Relaxed surfaces of Sc31S30As10 (P-1)

Miller indices refer to the conventional cell with roughly a = 9.9 Å, b = 13.0 Å, c = 12.2 Å, alpha = 100.2°, beta = 86.7°, gamma = 109.1°. A slab's termination, or an adsorbate's site, needn't be the most stable one. Unless it was free, the lattice is the bulk crystal's, which may come from another functional.

A (1-20) slab (20 As, 60 S and 62 Sc atoms), relaxed in r2SCAN+rVV10:
142
Lattice="12.2906 0 0 -1.1767 19.8559 0 0 0 27.9024" pbc="T T F"
S 2.809 12.849 7.097
S 5.785 8.943 7.742
Sc 4.017 10.925 7.77
As 8.976 5.007 7.886
S 10.632 0.793 7.969
S 3.372 6.205 8.157
Sc 7.379 7.016 8.173
Sc 10.639 3.134 8.478
S 2.338 16.352 8.743
Sc 3.705 14.281 8.827
As 5.704 12.438 8.947
S 6.365 2.43 8.988
Sc 4.577 4.352 9.038
As 8.299 17.998 9.099
Sc 8.275 0.555 9.155
S 9.02 8.442 9.342
Sc 7.227 10.345 9.349
S 3.648 0.045 9.597
S 0.053 4.426 9.561
Sc 10.724 6.372 9.556
S -0.637 14.421 9.571
S 2.911 10.03 9.722
Sc 10.148 16.34 9.71
Sc 4.174 7.841 9.765
Sc 3.695 17.921 10.09
As 6.18 6.064 10.242
S 5.519 15.864 10.234
Sc 7.87 4.042 10.289
As 9.024 11.944 10.338
Sc 10.123 19.806 10.448
Sc 7.168 13.88 10.478
S 9.592 2.141 10.659
S -0.052 7.959 10.686
Sc 10.696 9.893 10.836
Sc 1.102 15.695 10.849
S -0.54 17.783 10.817
S 3.487 3.643 11.04
Sc 4.844 1.501 11.053
S 2.749 13.661 11.061
Sc 4.228 11.544 11.261
As 5.633 19.519 11.282
Sc 7.233 17.451 11.43
S 6.145 9.574 11.463
Sc 7.885 7.601 11.638
As 9.626 5.556 11.745
Sc 10.804 13.385 11.742
S 8.938 15.446 11.723
Sc 11.586 3.583 11.828
S 0.495 1.397 11.883
S -0.012 11.395 11.961
S 3.412 7.255 12.123
S 2.797 17.157 12.278
Sc 4.798 5.231 12.489
Sc 4.303 15.119 12.492
S 6.758 3.245 12.621
As 6.07 13.089 12.653
Sc 8.416 1.203 12.799
Sc 7.884 11.122 12.753
As 8.98 19.033 12.831
Sc 11.581 7.106 12.994
S 9.581 9.118 12.96
S -0.014 15.014 13.11
S 0.67 5.041 13.241
Sc 10.832 17.103 13.163
S 4.037 0.882 13.401
S 3.386 10.791 13.455
Sc 4.729 8.707 13.634
Sc 4.263 18.732 13.732
As 6.668 6.76 13.82
S 6.104 16.678 13.798
Sc 8.452 4.766 13.942
Sc 7.831 14.665 13.961
S 10.179 2.754 14.104
As 9.615 12.671 14.083
Sc 12.021 0.699 14.171
Sc 11.555 10.725 14.268
S 0.608 8.64 14.447
S -0.044 18.549 14.501
Sc 5.452 2.328 14.739
S 3.323 14.39 14.661
S 4.007 4.417 14.793
S 6.703 10.314 14.943
Sc 4.703 12.326 14.908
As 7.304 0.399 15.072
Sc 8.399 8.309 15.15
Sc 7.867 18.229 15.103
As 10.214 6.342 15.249
S 9.525 16.187 15.282
Sc 11.981 4.312 15.41
Sc -0.805 14.201 15.414
S 1.196 2.275 15.625
S 0.581 12.176 15.779
S 4.005 8.037 15.941
S 3.498 18.035 16.02
Sc 4.698 15.848 16.074
S 7.346 3.985 16.18
Sc 5.48 6.046 16.16
As 6.658 13.875 16.158
Sc 8.399 11.831 16.264
S 10.139 9.858 16.439
Sc 9.05 1.98 16.472
Sc -0.235 7.888 16.641
As 9.474 19.769 16.62
S 1.244 5.771 16.841
Sc -0.85 17.931 16.849
S 0.506 15.789 16.863
S 4.533 1.649 17.086
Sc 2.891 3.737 17.053
Sc 5.587 9.539 17.067
S 4.045 11.473 17.216
S 6.692 17.291 17.244
Sc 9.116 5.552 17.424
Sc 4.984 19.482 17.454
As 7.259 7.488 17.564
Sc 8.414 15.39 17.613
S 10.764 3.568 17.669
As 10.103 13.367 17.66
Sc 0.298 1.51 17.813
Sc -0.181 11.591 18.137
Sc 6.135 3.091 18.193
S 1.082 9.401 18.18
S 4.63 5.011 18.331
Sc 5.56 13.06 18.346
S 3.94 15.005 18.342
S 0.345 19.386 18.306
Sc 9.057 9.086 18.554
S 7.264 10.99 18.561
Sc 8.009 18.876 18.747
As 7.985 1.434 18.803
Sc -0.584 15.08 18.865
S 9.918 17.001 18.914
As 10.579 6.993 18.955
Sc 0.288 5.151 19.075
S 1.655 3.08 19.16
Sc 5.644 16.298 19.424
Sc 8.904 12.416 19.73
S 0.622 13.227 19.746
S 5.651 18.638 19.933
As 7.308 14.425 20.017
Sc -0.024 8.507 20.133
S 10.498 10.489 20.16
S 1.184 6.582 20.805

A (1-30) slab (30 As, 90 S and 93 Sc atoms), relaxed in r2SCAN+rVV10 with the first 122 atoms held:
213
Lattice="12.2906 0 0 -0.6134 28.3676 0 0 0 30.7254" pbc="T T F"
Sc 8.432 11.612 11.737
S 0.545 19.179 11.781
S 10.15 5.925 11.894
Sc 4.906 26.713 11.933
S 6.711 21.021 12.01
Sc 11.956 0.281 12.064
S 4.005 7.763 12.19
Sc 8.422 15.345 12.169
S 0.561 22.91 12.217
Sc 5.403 2.126 12.322
As 10.16 9.666 12.316
Sc 12.058 3.926 12.427
As 6.687 24.754 12.433
S 3.996 11.51 12.532
Sc 8.425 19.075 12.58
S 0.551 26.657 12.559
Sc 5.504 5.771 12.685
S 10.136 13.399 12.739
Sc 11.941 7.707 12.816
S 7.31 0.127 12.854
S 4.012 15.24 12.968
Sc 8.415 22.807 13.012
S 1.163 1.973 13.059
Sc 5.493 9.619 13.116
As 10.155 17.111 13.158
As 7.294 3.858 13.288
Sc -0.248 11.448 13.279
S 3.965 18.989 13.383
Sc 8.396 26.537 13.444
S 1.175 5.807 13.534
Sc 5.37 13.271 13.589
S 10.116 20.865 13.583
S 7.33 7.592 13.701
Sc -0.221 15.181 13.688
S 3.998 22.703 13.794
Sc 9.013 1.904 13.86
S 1.182 9.387 13.95
Sc 5.374 17.042 13.977
As 10.133 24.584 14.028
As 7.289 11.355 14.141
Sc -0.234 18.888 14.131
S 3.969 26.471 14.192
Sc 9.01 5.64 14.285
S 1.137 13.211 14.344
Sc 5.357 20.741 14.441
S 10.111 28.319 14.428
Sc 2.867 7.511 14.494
Sc -0.238 22.649 14.547
S 4.596 1.811 14.644
S 7.3 15.071 14.561
Sc 9.014 9.382 14.703
As 10.734 3.667 14.848
S 1.15 16.918 14.796
Sc 5.354 24.501 14.857
S 4.551 5.635 15.039
As 7.278 18.806 14.96
Sc -0.255 26.348 15.011
Sc 9.011 13.118 15.129
S 1.122 20.686 15.194
S 10.694 7.43 15.288
Sc 5.34 28.208 15.301
Sc 0.363 1.751 15.399
S 7.294 22.525 15.406
S 4.558 9.214 15.455
Sc 9.014 16.852 15.545
S 1.155 24.401 15.605
Sc 5.981 3.574 15.71
As 10.73 11.164 15.701
As 7.255 26.278 15.831
Sc 0.24 5.402 15.873
S 4.57 13.049 15.929
Sc 8.995 20.582 15.977
S 1.108 28.149 16.021
S 10.714 14.895 16.134
S 7.888 1.623 16.25
Sc 6.083 7.315 16.173
Sc 0.229 9.25 16.303
S 4.569 16.733 16.429
Sc 8.986 24.314 16.409
S 1.737 3.512 16.457
Sc 5.966 11.096 16.561
As 10.724 18.636 16.556
As 7.863 5.356 16.672
Sc 0.33 12.896 16.667
S 1.728 7.259 16.799
S 4.559 20.479 16.771
Sc 8.988 28.045 16.819
Sc 6.067 14.741 16.925
S 10.699 22.368 16.979
S 7.873 9.096 17.094
Sc 0.214 16.677 17.055
S 4.575 24.21 17.207
Sc 9.592 3.409 17.252
S 1.726 10.943 17.299
Sc 6.056 18.589 17.355
As 10.718 26.081 17.398
As 7.857 12.828 17.527
Sc 0.316 20.418 17.518
S 4.528 27.958 17.623
Sc 9.572 7.139 17.683
S 11.293 1.467 17.823
S 1.738 14.777 17.773
Sc 5.933 22.241 17.829
S 7.893 16.562 17.94
Sc 0.342 24.151 17.927
S 5.174 3.305 18.034
Sc 9.576 10.874 18.099
S 1.746 18.356 18.189
Sc 5.938 26.011 18.217
As 11.309 5.186 18.268
S 5.146 7.073 18.432
As 7.852 20.325 18.38
Sc 0.329 27.858 18.371
Sc 9.573 14.609 18.525
S 1.7 22.18 18.584
Sc 6.534 1.343 18.681
S 11.287 8.921 18.667
Sc 3.43 16.48 18.734
Sc 0.939 3.251 18.787
S 7.863 24.04 18.8
S 5.16 10.781 18.884
Sc 9.577 18.352 18.943
S 3.399 23.349 7.18
S 2.949 27.131 8.031
S 3.838 2.521 8.059
Sc 4.614 21.591 8.214
S 4.041 6.298 8.375
Sc 4.324 25.139 8.511
S 6.395 19.623 8.596
Sc 4.985 0.664 8.894
S 3.683 9.966 9.026
As 6.331 23.33 9.013
S 4.032 13.73 9.124
Sc 4.889 4.286 9.319
Sc 7.997 17.747 9.387
S 6.248 27.005 9.499
As 9.592 15.685 9.63
S 0.521 0.138 9.78
As 6.882 2.369 9.807
Sc 4.866 8.062 9.751
S 3.617 17.394 9.763
Sc 7.831 21.339 9.789
Sc 4.819 11.722 10.175
S 9.631 19.431 10.215
Sc 7.852 25.09 10.165
S 3.478 21.214 10.313
Sc 1.763 27.155 10.26
S 6.855 6.107 10.427
Sc 11.425 13.886 10.531
As 9.678 23.104 10.484
Sc 8.411 0.436 10.593
As 6.874 9.838 10.616
Sc 4.752 15.417 10.606
S 0.108 11.767 10.84
S 3.353 25.011 10.822
Sc 11.335 17.401 10.876
Sc 4.74 19.097 10.923
Sc 8.395 4.14 10.969
S 9.492 26.824 11.117
S 4.054 0.309 11.244
S 6.798 13.548 11.321
As 10.215 2.247 11.379
Sc 8.376 7.9 11.438
S 0.637 15.549 11.376
Sc 11.34 21.147 11.39
Sc 4.81 22.978 11.463
As 6.715 17.289 11.554
S 4.017 4.074 11.679
Sc 11.271 24.822 11.75
Sc 6.652 5.127 18.93
As 11.277 12.668 19.12
S 1.706 25.889 19.102
Sc 9.604 22.062 19.206
Sc 0.875 6.94 19.268
Sc 6.663 8.816 19.292
S 5.044 14.448 19.269
As 7.681 27.754 19.401
S 11.226 16.41 19.482
S 2.27 1.287 19.554
S 8.367 3.078 19.657
S 5.23 17.98 19.732
Sc 9.542 25.855 19.681
Sc 0.93 10.842 19.753
Sc 6.691 12.519 19.79
S 2.271 5.002 19.959
Sc 10.142 1.162 20.054
Sc 0.85 14.479 20.058
Sc 6.652 16.036 20.101
As 11.136 20.132 20.064
As 8.27 6.858 20.209
S 11.102 23.852 20.243
S 2.202 8.755 20.372
Sc 10.057 4.918 20.494
S 8.338 10.523 20.468
Sc 0.811 18.266 20.505
Sc 10.135 8.613 20.876
S 2.033 12.595 20.936
Sc 0.835 21.865 20.923
S 2.231 16.271 20.987
As 11.143 27.583 21.041
S 11.642 2.988 21.078
As 8.371 14.274 21.075
Sc 0.495 25.413 21.172
Sc 9.973 12.18 21.283
Sc 1.058 1.319 21.674
As 11.63 6.615 21.696
S 1.953 19.927 21.745
S 11.578 10.347 22.075
Sc 1.391 4.862 22.298
S 1.597 23.729 22.348
Sc 1.05 8.379 22.472
S 2.104 2.72 23.244
S 2.293 6.702 23.583
